Relaxed structures from a DFT study of gaseous Te(SMe)2; name: bis(methanethiolato)tellurium

They can include metastable forms and fragments. An ion may have rearranged or come apart. Learned potentials proposed many of the starting structures.

The neutral form of Te(SMe)2 (2 C, 6 H, 2 S and 1 Te atoms, singlet), relaxed in ωB97X-D3(BJ):
11
pbc="F F F"
Te -1.42 -0.558 -1.106
C 1.668 -1.532 -0.982
S 0.201 -1.813 0.04
H 2.494 -2.061 -0.505
H 1.519 -1.921 -1.989
H 1.898 -0.467 -1.021
C -1.325 1.666 1.249
S -0.754 1.601 -0.467
H -2.405 1.543 1.304
H -0.828 0.894 1.837
H -1.048 2.647 1.639

The cation of Te(SMe)2 (2 C, 6 H, 2 S and 1 Te atoms, charge +1, doublet), relaxed in ωB97X-D3(BJ):
11
pbc="F F F"
Te -1.472 -1.024 0.039
C 1.576 -1.564 -1.037
S 0.024 -2.486 -0.953
H 2.275 -2.263 -1.5
H 1.472 -0.684 -1.669
H 1.929 -1.304 -0.041
C -1.278 1.943 1.097
S -0.09 0.811 0.314
H -2.106 2.167 0.426
H -1.624 1.549 2.051
H -0.706 2.855 1.273

The anion of Te(SMe)2 (2 C, 6 H, 2 S and 1 Te atoms, charge -1, doublet), relaxed in ωB97X-D3(BJ):
11
pbc="F F F"
Te 0.585 0.314 -0.521
C 0.313 -2.972 -1.265
S 1.292 -2.094 -0.02
H 0.541 -4.041 -1.218
H -0.754 -2.832 -1.082
H 0.543 -2.603 -2.267
C -0.453 2.896 1.389
S -1.104 2.198 -0.15
H -0.492 2.158 2.192
H 0.585 3.212 1.262
H -1.056 3.762 1.678
